Relaxed structures from a DFT study of these cases:
- a regular C-C bond with added F near the interface of SiO2 on the polar faces of 4H-SiC (model 4)
- a regular C-C bond near the interface of SiO2 on the polar faces of 4H-SiC (model 4)

They can include metastable forms and reference structures, such as a clean host or a free molecule. Learned potentials proposed many of the starting structures, and made any amorphous part.

A periodic cell (C92FH8O62Si118, charge -1), relaxed in r2SCAN:
281
Lattice="11.0972 0 0 -0.4268 11.089 0 -0.2095 -0.4619 25.8273" pbc="T T T"
C 10.218 9.212 0.548
C 8.889 4.121 0.633
C 1.651 0.39 0.699
C 9.743 1.121 0.708
C 6.716 1.917 0.677
C 0.767 3.329 0.695
C 7.179 9.962 0.671
C 4.182 10.663 0.729
C 3.77 2.574 0.815
C 5.923 4.718 0.793
C 2.949 5.535 0.77
C -0.039 6.281 0.75
C 8.05 7.035 0.776
C 5.074 7.737 0.818
C 2.186 8.559 0.76
Si 6.319 0.148 1.248
Si 0.358 1.608 1.336
Si 8.456 2.371 1.298
Si 10.602 4.57 1.331
Si 1.683 6.787 1.305
Si 9.773 7.518 1.308
Si 0.809 9.746 1.31
Si 8.921 10.456 1.25
Si 3.354 0.842 1.372
Si 2.483 3.817 1.351
Si 7.627 5.308 1.359
Si 4.647 6.007 1.36
Si 6.774 8.238 1.379
Si 5.445 3.062 1.504
Si 3.845 8.97 1.512
C 6.352 0.12 3.175
C 0.379 1.6 3.214
C 8.476 2.349 3.204
C 2.494 3.815 3.247
C 10.616 4.56 3.215
C 7.621 5.301 3.24
C 1.668 6.791 3.216
C 9.769 7.52 3.213
C 0.8 9.725 3.212
C 8.916 10.451 3.162
C 3.363 0.847 3.259
C 5.474 3.069 3.328
C 4.658 6.02 3.258
C 6.778 8.257 3.259
C 3.813 8.985 3.343
Si 9.769 1.091 3.821
Si -0.046 6.288 3.847
Si 10.186 9.235 3.849
Si 7.207 9.986 3.848
Si 1.65 0.365 3.866
Si 6.767 1.829 3.866
Si 3.763 2.578 3.909
Si 0.787 3.325 3.87
Si 8.912 4.08 3.853
Si 5.929 4.8 3.911
Si 2.937 5.542 3.866
Si 8.062 7.025 3.872
Si 5.09 7.742 3.916
Si 2.08 8.498 3.885
Si 4.237 10.725 3.894
C 9.815 1.044 5.674
C 6.705 1.811 5.71
C 8.928 4.136 5.697
C -0.042 6.288 5.741
C 10.193 9.226 5.743
C 7.205 9.985 5.743
C 1.666 0.361 5.755
C 3.767 2.582 5.782
C 0.79 3.321 5.751
C 5.927 4.803 5.781
C 2.934 5.543 5.753
C 8.055 7.033 5.761
C 5.078 7.755 5.788
C 2.078 8.5 5.766
C 4.222 10.711 5.776
Si 8.065 0.634 6.404
Si 5.057 1.346 6.395
Si 2.062 2.101 6.395
Si 10.161 2.818 6.397
Si 7.227 3.547 6.41
Si 4.22 4.31 6.391
Si 1.223 5.039 6.377
Si 9.342 5.801 6.368
Si 6.351 6.519 6.41
Si 3.364 7.265 6.393
Si 0.372 8.003 6.385
Si 8.475 8.757 6.383
Si 5.512 9.489 6.406
Si 2.517 10.224 6.392
Si -0.472 10.953 6.364
F 8.495 2.329 7.048
C -0.05 -0.122 8.274
C 5.075 1.346 8.305
C 2.087 2.104 8.289
C 4.211 4.309 8.279
C 1.232 5.053 8.271
C 9.335 5.784 8.276
C 6.334 6.532 8.302
C 3.361 7.266 8.285
C 0.369 8.008 8.285
C 8.478 8.738 8.287
C 5.497 9.482 8.315
C 2.515 10.229 8.288
C 8.042 0.54 8.357
C 10.261 2.842 8.358
C 7.161 3.613 8.359
Si 1.659 0.383 8.893
Si 3.797 2.583 8.899
Si 0.828 3.343 8.949
Si 8.924 4.064 8.948
Si 5.898 4.814 8.943
Si 2.935 5.533 8.887
Si -0.055 6.269 8.887
Si 8.047 7.01 8.895
Si 5.06 7.766 8.924
Si 2.084 8.502 8.897
Si 10.182 9.252 8.895
Si 4.22 10.713 8.938
Si 9.764 1.091 8.952
Si 6.779 1.84 8.955
Si 7.205 9.949 8.968
C 1.666 0.395 10.772
C 3.798 2.579 10.78
C 0.812 3.347 10.849
C 5.901 4.798 10.829
C 2.941 5.519 10.763
C -0.049 6.271 10.77
C 8.038 7.011 10.775
C 5.057 7.766 10.829
C 2.084 8.498 10.782
C 10.188 9.256 10.784
C 9.756 1.089 10.869
C 6.781 1.843 10.861
C 8.927 4.068 10.863
C 7.209 9.965 10.874
C 4.216 10.707 10.855
Si 9.762 7.512 11.34
Si 3.372 0.883 11.44
Si 0.375 1.61 11.428
Si 2.536 3.792 11.435
Si 7.613 5.288 11.432
Si 4.623 6.034 11.418
Si 1.668 6.751 11.363
Si 0.812 9.758 11.367
Si 6.356 0.117 11.494
Si 8.49 2.345 11.501
Si 5.474 3.063 11.459
Si 10.634 4.584 11.508
Si 6.776 8.245 11.453
Si 3.764 8.979 11.489
Si 8.917 10.444 11.528
C 1.703 6.699 13.21
C 9.756 7.511 13.163
C 0.853 9.804 13.215
C 0.359 1.614 13.291
C 2.646 3.672 13.34
C 7.575 5.276 13.321
C 4.605 6.035 13.292
C 6.783 8.239 13.348
C 6.353 0.12 13.399
C 3.407 1.032 13.365
C 8.471 2.357 13.432
C 5.32 3.014 13.382
C 10.658 4.609 13.525
C 3.742 8.979 13.475
C 8.926 10.414 13.569
C 3.786 2.578 13.805
Si 8.106 7.014 13.84
Si 1.675 0.421 13.883
Si 5.819 4.777 13.912
Si 2.939 5.467 13.89
Si 1.909 8.429 13.942
Si 9.786 1.11 14.019
Si 6.737 1.86 14.018
Si 0.871 3.288 13.979
Si 8.87 4.111 14.038
Si 0.009 6.48 13.952
Si 5.091 7.71 13.952
Si 10.356 9.107 13.956
Si 4.192 10.759 13.985
Si 7.141 9.937 14.08
H 3.769 2.586 14.899
C 0.389 8.017 15.17
O 1.505 0.446 15.536
O 5.649 4.895 15.546
O 2.812 5.445 15.525
O 8.433 6.977 15.457
O 0.898 3.025 15.629
O 5.36 7.503 15.574
O 4.242 10.682 15.633
O 10.061 1.218 15.657
O 6.923 1.913 15.652
O 8.602 4.341 15.668
O 6.759 9.86 15.712
Si 0.478 1.542 16.187
H 0.391 8.076 16.251
Si 8.447 5.738 16.506
Si 5.601 6.202 16.526
Si 5.44 10.211 16.626
Si 2.887 5.498 17.131
Si 6.711 1.844 17.245
O 7.036 6.015 17.317
O 9.771 5.735 17.423
O 1.434 6.106 17.546
O 4.298 6.259 17.499
O 6.241 0.352 17.598
O 5.504 2.857 17.584
O 0.58 1.463 17.778
O 4.85 9.188 17.764
O 3.174 4.106 17.91
O 8.007 2.033 18.217
Si -0.034 6.21 18.245
O -0.366 7.766 18.583
Si 4.452 3.432 18.659
O 10.49 10.386 19.144
Si 0.237 0.878 19.237
Si 4.575 9.615 19.316
O 3.933 -0.267 19.474
O 3.738 2.283 19.496
O 0.043 5.24 19.562
Si -0.023 8.956 19.622
O 5.381 4.316 19.677
O 1.581 9.009 19.748
O 10.112 1.782 19.817
Si 8.491 1.974 19.778
O 5.963 9.979 20
O 1.58 0.931 20.142
Si 3.2 0.967 20.207
O 2.25 6.47 20.228
O 4.025 8.362 20.193
O 7.917 3.383 20.386
Si 2.523 8.023 20.622
O 7.943 0.762 20.72
Si 1.088 5.456 20.761
Si 6.432 3.89 20.851
O 8.265 9.283 20.937
O 10.583 8.494 21.096
Si 7.065 10.342 21.081
O 1.822 4.156 21.397
O 5.801 2.592 21.576
O 8.575 6.753 21.714
O 3.645 1.08 21.77
Si 9.157 8.262 21.802
O 6.54 5.142 21.865
O 0.4 6.177 22.036
O 2.141 8.216 22.199
Si 4.578 2.162 22.521
O 6.548 10.072 22.596
Si 7.491 6.105 22.742
O 3.8 3.519 22.942
Si 2.454 4.375 22.897
Si 1.393 7.028 23.033
O 2.622 5.957 23.292
O 6.631 7.377 23.357
O 9.187 8.561 23.406
Si 6.242 8.944 23.728
O 5.216 1.54 23.878
O 8.243 5.173 23.874
O 4.634 9.031 23.934
O 7.659 2.551 24.033
O 2.97 -0.349 24.129
O 1 1.432 24.095
O 10.127 3.256 24.077
O 1.477 3.927 24.072
O -0.019 10.062 24.064
O 0.329 7.47 24.168
Si 10.376 8.684 24.519
Si 8.659 3.73 24.573
Si 1.475 0.004 24.676
Si 0.477 2.845 24.685
Si 6.281 2.278 24.858
Si 3.466 9.625 24.872
O 7.039 9.456 25.041
O 5.746 3.84 25.198
O 2.452 8.328 25.192
H 9.538 0.671 25.435
H 3.619 2.12 25.549
H 2.776 5.085 25.508
H -0.251 5.808 25.484
H 7.805 6.586 25.513
H 4.805 7.28 25.553

A periodic cell (C92FH8O62Si118, net moment 1 μB), relaxed in r2SCAN:
281
Lattice="11.0972 0 0 -0.4268 11.089 0 -0.2095 -0.4619 25.8273" pbc="T T T"
C 10.225 9.201 0.526
C 8.892 4.116 0.606
C 1.659 0.38 0.676
C 9.745 1.109 0.673
C 6.72 1.907 0.661
C 0.775 3.324 0.668
C 2.964 5.542 0.737
C -0.03 6.277 0.732
C 7.179 9.952 0.656
C 4.189 10.655 0.725
C 3.789 2.559 0.786
C 5.931 4.708 0.793
C 8.055 7.025 0.773
C 5.08 7.731 0.815
C 2.191 8.554 0.756
Si 6.324 0.143 1.238
Si 8.925 10.435 1.204
Si 0.364 1.596 1.291
Si 8.457 2.365 1.251
Si 2.511 3.817 1.284
Si 10.603 4.568 1.291
Si 7.638 5.296 1.349
Si 4.657 6.002 1.348
Si 1.691 6.782 1.289
Si 9.78 7.511 1.29
Si 0.812 9.74 1.293
Si 3.358 0.834 1.355
Si 6.779 8.23 1.37
Si 5.458 3.047 1.495
Si 3.85 8.965 1.506
C 8.911 10.417 3.109
C 6.358 0.121 3.184
C 3.361 0.843 3.249
C 0.373 1.592 3.173
C 8.474 2.342 3.159
C 2.543 3.82 3.173
C 10.614 4.559 3.182
C 7.636 5.287 3.247
C 1.673 6.784 3.207
C 9.775 7.513 3.201
C 0.801 9.721 3.2
C 5.492 3.053 3.331
C 4.672 6.014 3.253
C 6.784 8.244 3.256
C 3.818 8.982 3.341
Si 9.738 1.051 3.714
Si 0.842 3.344 3.738
Si 1.644 0.363 3.85
Si 8.916 4.054 3.816
Si 2.949 5.538 3.845
Si -0.044 6.285 3.831
Si 10.19 9.228 3.83
Si 7.21 9.973 3.83
Si 6.791 1.827 3.869
Si 3.774 2.572 3.888
Si 5.936 4.79 3.904
Si 8.074 7.017 3.867
Si 5.094 7.738 3.911
Si 2.082 8.496 3.877
Si 4.234 10.724 3.889
C 9.7 1.025 5.557
C 0.865 3.379 5.572
C 1.636 0.376 5.748
C 2.944 5.543 5.742
C -0.054 6.282 5.734
C 10.182 9.232 5.731
C 7.203 9.972 5.74
C 6.784 1.836 5.767
C 3.787 2.58 5.77
C 8.936 4.029 5.755
C 5.946 4.792 5.782
C 8.066 7.002 5.76
C 5.081 7.75 5.786
C 2.073 8.503 5.761
C 4.224 10.725 5.773
Si 10.256 2.757 5.956
Si 1.225 5.046 6.347
Si 8.06 0.607 6.375
Si 5.073 1.354 6.413
Si 2.07 2.119 6.379
Si 7.22 3.55 6.42
Si 4.222 4.306 6.391
Si 9.35 5.771 6.396
Si 6.355 6.519 6.413
Si 3.361 7.266 6.391
Si 0.363 8.007 6.386
Si 8.481 8.74 6.385
Si 5.501 9.486 6.406
Si 2.502 10.236 6.391
Si 10.584 10.962 6.367
F -0.127 2.054 7.23
C 11.011 -0.134 8.304
C 8.071 0.626 8.302
C 5.079 1.355 8.314
C 2.083 2.13 8.304
C 7.2 3.577 8.322
C 4.215 4.308 8.277
C 1.206 5.028 8.258
C 9.317 5.787 8.293
C 6.332 6.528 8.301
C 3.352 7.266 8.283
C 0.358 8.003 8.287
C 8.469 8.748 8.287
C 5.498 9.494 8.311
C 2.504 10.237 8.287
Si 1.643 0.391 8.902
Si 3.792 2.589 8.919
C 10.131 2.873 8.912
Si 5.906 4.803 8.928
Si 2.925 5.526 8.888
Si -0.063 6.264 8.9
Si 8.032 7.026 8.911
Si 5.055 7.768 8.929
Si 2.074 8.505 8.902
Si 10.173 9.243 8.921
Si 7.21 9.988 8.945
Si 4.21 10.718 8.945
Si 6.785 1.849 8.954
Si 0.813 3.355 9.05
Si 8.854 4.121 9.039
Si 9.735 1.071 9.076
C 1.652 0.402 10.783
C 3.795 2.586 10.796
C 5.902 4.796 10.818
C 2.933 5.519 10.763
C -0.059 6.268 10.78
C 8.026 7.022 10.787
C 5.05 7.772 10.826
C 2.074 8.502 10.784
C 10.176 9.251 10.807
C 6.782 1.851 10.86
C 0.823 3.362 10.932
C 8.887 4.102 10.95
C 7.205 9.986 10.859
C 4.208 10.713 10.857
C 9.732 1.059 10.965
Si 4.616 6.037 11.414
Si 1.66 6.754 11.372
Si 9.754 7.511 11.362
Si 0.802 9.761 11.383
Si 6.349 0.126 11.5
Si 3.361 0.888 11.454
Si 0.367 1.61 11.476
Si 5.471 3.067 11.472
Si 2.545 3.8 11.48
Si 7.583 5.315 11.483
Si 6.766 8.262 11.452
Si 3.754 8.984 11.494
Si 8.476 2.351 11.553
Si 10.622 4.596 11.561
Si 8.904 10.425 11.586
C 1.692 6.7 13.216
C 9.746 7.508 13.184
C 0.843 9.808 13.229
C 0.354 1.615 13.329
C 4.597 6.039 13.288
C 6.773 8.253 13.347
C 6.348 0.127 13.403
C 3.401 1.036 13.377
C 5.317 3.019 13.395
C 2.652 3.678 13.373
C 7.55 5.294 13.361
C 8.461 2.364 13.469
C 3.733 8.983 13.473
C 10.648 4.616 13.564
C 8.916 10.406 13.607
C 3.788 2.58 13.825
Si 1.672 0.422 13.91
Si 5.802 4.784 13.939
Si 2.933 5.476 13.906
Si 8.091 7.028 13.867
Si 6.727 1.863 14.041
Si 0.869 3.292 14.013
Si 0.003 6.483 13.977
Si 5.082 7.715 13.953
Si 1.902 8.43 13.951
Si 10.35 9.104 13.982
Si 4.185 10.762 13.992
Si 9.779 1.11 14.055
Si 8.852 4.122 14.073
Si 7.128 9.941 14.1
H 3.78 2.578 14.919
C 0.39 8.017 15.185
O 2.798 5.476 15.536
O 8.42 6.996 15.481
O 1.506 0.445 15.56
O 5.609 4.899 15.567
O 5.346 7.505 15.571
O 4.23 10.684 15.636
O 10.06 1.217 15.689
O 6.903 1.907 15.67
O 0.899 3.027 15.658
O 8.57 4.354 15.695
O 6.74 9.86 15.723
Si 0.48 1.543 16.216
H 0.4 8.075 16.266
Si 8.422 5.754 16.53
Si 5.573 6.213 16.541
Si 5.421 10.211 16.637
Si 2.868 5.512 17.144
Si 6.694 1.84 17.264
O 7.007 6.03 17.33
O 9.746 5.739 17.442
O 4.272 6.283 17.512
O 6.222 0.349 17.612
O 5.486 2.852 17.595
O 1.41 6.107 17.55
O 0.587 1.467 17.804
O 4.83 9.183 17.765
O 3.162 4.115 17.91
O 7.995 2.03 18.224
Si -0.054 6.211 18.256
O -0.383 7.767 18.589
Si 4.432 3.432 18.665
O 10.478 10.386 19.152
Si 0.228 0.876 19.257
Si 4.567 9.613 19.319
O 3.929 -0.266 19.479
O 3.71 2.287 19.502
O 0.029 5.234 19.567
Si -0.029 8.957 19.623
O 5.363 4.316 19.68
O 1.575 9.007 19.74
O 10.102 1.783 19.829
Si 8.483 1.976 19.785
O 5.963 9.97 19.992
O 1.567 0.919 20.167
Si 3.187 0.963 20.212
O 2.241 6.469 20.221
O 4.02 8.36 20.196
O 7.908 3.387 20.387
Si 2.517 8.021 20.613
O 7.931 0.763 20.724
Si 6.421 3.889 20.846
Si 1.085 5.447 20.754
O 8.267 9.287 20.935
O -0.511 8.489 21.1
Si 7.061 10.34 21.073
O 1.832 4.152 21.386
O 5.796 2.587 21.57
O 8.567 6.751 21.698
O 3.638 1.075 21.774
Si 9.154 8.257 21.791
O 6.528 5.137 21.865
O 0.399 6.161 22.036
O 2.135 8.214 22.192
Si 4.574 2.157 22.512
O 6.54 10.066 22.587
Si 7.487 6.102 22.726
O 3.803 3.514 22.95
Si 2.461 4.374 22.884
Si 1.397 7.018 23.019
O 2.631 5.955 23.284
O 6.633 7.369 23.356
O 9.186 8.545 23.4
Si 6.238 8.934 23.711
O 5.212 1.533 23.872
O 8.246 5.173 23.86
O 4.632 9.01 23.927
O 7.656 2.545 24.017
O -0.016 10.054 24.046
O 2.98 -0.359 24.117
O 1.011 1.426 24.075
O 10.125 3.241 24.055
O 1.474 3.931 24.057
O 0.342 7.462 24.164
Si 8.659 3.727 24.542
Si 10.384 8.672 24.495
Si 1.483 -0.006 24.648
Si 0.48 2.839 24.652
Si 6.28 2.272 24.84
Si 3.471 9.614 24.861
O 7.024 9.457 25.029
O 5.755 3.834 25.201
O 2.459 8.32 25.193
H 9.535 0.658 25.4
H 3.667 2.077 25.523
H 2.801 5.134 25.476
H -0.236 5.816 25.465
H 7.803 6.566 25.509
H 4.81 7.278 25.55

A periodic cell (C92FH8O62Si118, charge +1), relaxed in r2SCAN:
281
Lattice="11.0972 0 0 -0.4268 11.089 0 -0.2095 -0.4619 25.8273" pbc="T T T"
C 10.214 9.213 0.542
C 6.716 1.912 0.645
C 8.895 4.12 0.6
C 1.646 0.39 0.688
C 9.747 1.113 0.68
C 0.769 3.321 0.674
C -0.038 6.288 0.728
C 2.184 8.559 0.749
C 7.181 9.957 0.654
C 4.174 10.662 0.711
C 3.764 2.571 0.792
C 5.922 4.719 0.76
C 2.94 5.535 0.75
C 8.052 7.041 0.755
C 5.074 7.743 0.8
Si 6.313 0.136 1.196
Si 8.461 2.365 1.232
Si 8.922 10.456 1.235
Si 3.348 0.839 1.347
Si 0.355 1.605 1.316
Si 2.48 3.815 1.323
Si 10.614 4.574 1.278
Si 7.632 5.31 1.306
Si 4.639 6.013 1.31
Si 1.68 6.791 1.284
Si 9.773 7.522 1.287
Si 0.804 9.746 1.291
Si 6.774 8.238 1.359
Si 5.442 3.057 1.454
Si 3.842 8.973 1.492
C 6.344 0.093 3.128
C 8.48 2.345 3.146
C 3.357 0.846 3.246
C 0.367 1.6 3.215
C 2.498 3.813 3.233
C 10.643 4.57 3.166
C 7.629 5.3 3.202
C 4.643 6.033 3.218
C 1.666 6.795 3.206
C 9.768 7.525 3.203
C 6.78 8.251 3.25
C 0.798 9.727 3.203
C 8.915 10.463 3.168
C 5.476 3.06 3.292
C 3.81 8.986 3.332
Si 6.772 1.785 3.749
Si 8.956 4.078 3.735
Si 9.753 1.107 3.815
Si 0.792 3.326 3.842
Si 5.906 4.821 3.805
Si 2.93 5.544 3.843
Si -0.045 6.295 3.825
Si 8.067 7.024 3.848
Si 10.187 9.241 3.837
Si 7.206 9.981 3.823
Si 1.644 0.364 3.852
Si 3.763 2.573 3.883
Si 5.087 7.748 3.895
Si 2.077 8.501 3.871
Si 4.229 10.723 3.871
C 6.763 1.792 5.617
C 8.954 4.08 5.599
C 1.645 0.37 5.749
C 9.746 1.114 5.736
C 0.787 3.327 5.742
C 5.916 4.813 5.712
C 2.939 5.542 5.741
C -0.056 6.282 5.733
C 10.183 9.247 5.739
C 7.199 9.988 5.738
C 3.78 2.579 5.771
Si 7.214 3.557 5.843
C 8.059 7.019 5.752
C 5.079 7.749 5.777
C 2.074 8.504 5.76
C 4.228 10.725 5.766
Si 8.045 0.618 6.381
Si 5.08 1.357 6.387
Si 2.065 2.098 6.39
Si 10.177 2.84 6.373
Si 4.213 4.303 6.377
Si 1.225 5.05 6.37
Si 9.333 5.776 6.361
Si 6.358 6.525 6.396
Si 3.36 7.268 6.388
Si 0.363 8.011 6.382
Si 8.478 8.754 6.38
Si 5.501 9.486 6.4
Si 2.508 10.233 6.388
Si 10.604 10.973 6.381
F 7.55 3.266 7.423
C -0.068 -0.105 8.283
C 8.031 0.635 8.317
C 5.096 1.362 8.313
C 2.074 2.111 8.284
C 10.163 2.849 8.317
C 4.229 4.306 8.271
C 1.226 5.05 8.264
C 9.318 5.758 8.286
C 6.336 6.515 8.294
C 3.358 7.268 8.28
C 0.359 8.012 8.283
C 8.469 8.75 8.284
C 5.499 9.487 8.308
C 2.51 10.237 8.285
Si 1.652 0.387 8.905
Si 3.791 2.585 8.912
Si 0.796 3.342 8.934
C 7.208 3.569 8.885
Si 2.932 5.537 8.893
Si -0.053 6.273 8.899
Si 8.043 7.015 8.909
Si 5.055 7.767 8.932
Si 2.08 8.504 8.902
Si 10.176 9.257 8.907
Si 4.214 10.709 8.949
Si 9.745 1.109 8.956
Si 5.856 4.853 9.011
Si 7.204 9.98 8.953
Si 6.747 1.755 9.135
Si 9.01 4.1 9.136
C 1.662 0.397 10.777
C 3.801 2.575 10.788
C 0.798 3.346 10.839
C 2.944 5.515 10.764
C -0.048 6.269 10.78
C 8.039 7.007 10.782
C 5.059 7.762 10.832
C 2.083 8.498 10.781
C 10.183 9.258 10.789
C 9.746 1.098 10.87
C 5.908 4.789 10.877
C 7.208 9.977 10.864
C 4.216 10.703 10.864
C 6.772 1.803 10.982
C 8.969 4.079 10.989
Si 0.371 1.61 11.442
Si 2.53 3.787 11.442
Si 4.616 6.038 11.45
Si 1.669 6.755 11.374
Si 9.765 7.514 11.359
Si 0.81 9.758 11.377
Si 3.368 0.877 11.46
Si 5.459 3.051 11.52
Si 7.62 5.3 11.493
Si 6.778 8.248 11.461
Si 3.758 8.975 11.503
Si 8.915 10.446 11.546
Si 6.345 0.083 11.564
Si 8.5 2.335 11.579
Si 10.667 4.597 11.587
C 1.701 6.699 13.215
C 9.755 7.506 13.178
C 0.851 9.802 13.217
C 0.355 1.614 13.3
C 2.64 3.669 13.345
C 4.6 6.034 13.31
C 6.347 0.101 13.444
C 3.407 1.027 13.38
C 5.311 3.012 13.422
C 7.57 5.278 13.362
C 6.782 8.24 13.353
C 8.473 2.352 13.483
C 3.738 8.976 13.479
C 10.673 4.614 13.574
C 8.924 10.414 13.579
C 3.775 2.574 13.825
Si 1.672 0.417 13.896
Si 2.931 5.466 13.909
Si 8.104 7.018 13.871
Si 0.876 3.283 14.013
Si 5.81 4.777 13.956
Si 0.014 6.487 13.983
Si 5.089 7.711 13.97
Si 1.907 8.429 13.953
Si 10.357 9.106 13.97
Si 4.186 10.747 14.022
Si 9.791 1.103 14.056
Si 6.732 1.849 14.063
Si 8.871 4.113 14.086
Si 7.142 9.927 14.115
H 3.741 2.583 14.918
C 0.395 8.024 15.181
O 1.509 0.43 15.542
O 2.797 5.442 15.534
O 8.435 6.987 15.48
O 0.916 3.005 15.649
O 5.631 4.901 15.579
O 5.359 7.506 15.583
O 10.076 1.203 15.683
O 6.921 1.907 15.683
O 8.587 4.351 15.701
O 6.767 9.841 15.738
O 4.241 10.653 15.661
Si 0.495 1.526 16.219
H 0.4 8.085 16.262
Si 8.436 5.752 16.541
Si 5.585 6.215 16.557
Si 5.446 10.191 16.657
Si 2.871 5.5 17.147
Si 6.702 1.835 17.279
O 7.022 6.034 17.339
O 9.762 5.742 17.442
O 1.418 6.106 17.548
O 4.272 6.278 17.509
O 6.249 0.336 17.616
O 5.478 2.831 17.594
O 0.606 1.451 17.802
O 4.864 9.166 17.79
O 3.167 4.106 17.911
O 7.999 2.039 18.237
Si -0.042 6.218 18.263
O -0.367 7.778 18.581
Si 4.436 3.423 18.67
O 10.475 10.391 19.159
Si 0.234 0.877 19.261
Si 4.568 9.618 19.334
O 3.919 -0.264 19.45
O 3.71 2.292 19.518
O 0.031 5.246 19.574
Si -0.027 8.963 19.628
O 5.377 4.312 19.671
O 10.118 1.802 19.821
Si 8.498 1.985 19.795
O 1.576 9.018 19.761
O 5.943 10.015 20.026
O 1.57 0.919 20.173
Si 3.189 0.956 20.207
O 2.238 6.479 20.236
O 4.021 8.372 20.219
O 7.92 3.394 20.399
Si 2.516 8.03 20.632
O 7.966 0.768 20.738
Si 6.427 3.887 20.846
Si 1.081 5.457 20.767
O 8.251 9.273 20.928
O 10.579 8.485 21.098
Si 7.071 10.353 21.085
O 1.823 4.157 21.394
O 5.802 2.58 21.563
O 8.564 6.742 21.694
O 3.649 1.053 21.769
Si 9.147 8.25 21.785
O 6.519 5.133 21.87
O 0.394 6.167 22.052
O 2.134 8.219 22.213
Si 4.575 2.149 22.498
O 6.566 10.083 22.606
Si 7.481 6.102 22.721
O 3.804 3.506 22.935
Si 2.466 4.374 22.885
Si 1.393 7.021 23.034
O 2.627 5.954 23.298
O 6.63 7.373 23.352
O 9.179 8.538 23.396
Si 6.255 8.94 23.713
O 5.212 1.526 23.862
O 8.241 5.177 23.862
O 4.648 9.03 23.937
O 7.665 2.546 24.01
O 2.961 -0.359 24.116
O 0.998 1.424 24.075
O 10.136 3.257 24.053
O 1.496 3.922 24.072
O -0.036 10.059 24.059
O 0.335 7.468 24.18
Si 8.665 3.732 24.53
Si 10.368 8.674 24.497
Si 1.468 -0.003 24.651
Si 0.484 2.84 24.652
Si 6.281 2.273 24.816
Si 3.462 9.617 24.846
O 7.065 9.434 25.033
O 5.74 3.833 25.172
O 2.458 8.317 25.187
H 9.562 0.642 25.408
H 3.606 2.114 25.525
H 2.747 5.084 25.487
H -0.246 5.837 25.46
H 7.812 6.606 25.491
H 4.813 7.303 25.534
